Relaxed crystal structures

Sr6Cu3N5 (P42mc), relaxed in r2SCAN:
{"group": "P4_2mc", "cell": {"a": 8.632, "c": 7.325}, "sites": [["Sr", "2a", 0, 0, 0], ["Sr", "2c", 0, 0.5, 0.0213], ["Sr", "8f", 0.2662, 0.3039, 0.7071], ["Cu", "2b", 0.5, 0.5, 0.4689], ["Cu", "4d", 0.3597, 0, 0.9291], ["N", "2c", 0, 0.5, 0.6262], ["N", "4d", 0.2202, 0, 0.7373], ["N", "4e", 0.2877, 0.5, 0.9804]]}

Sr6Cu3N5 (P42mc), relaxed in r2SCANh:
{"group": "P4_2mc", "cell": {"a": 8.626, "c": 7.319}, "sites": [["Sr", "2a", 0, 0, 0], ["Sr", "2c", 0, 0.5, 0.0206], ["Sr", "8f", 0.2663, 0.3039, 0.7076], ["Cu", "2b", 0.5, 0.5, 0.4697], ["Cu", "4d", 0.3593, 0, 0.9296], ["N", "2c", 0, 0.5, 0.6261], ["N", "4d", 0.2202, 0, 0.7374], ["N", "4e", 0.2877, 0.5, 0.9806]]}
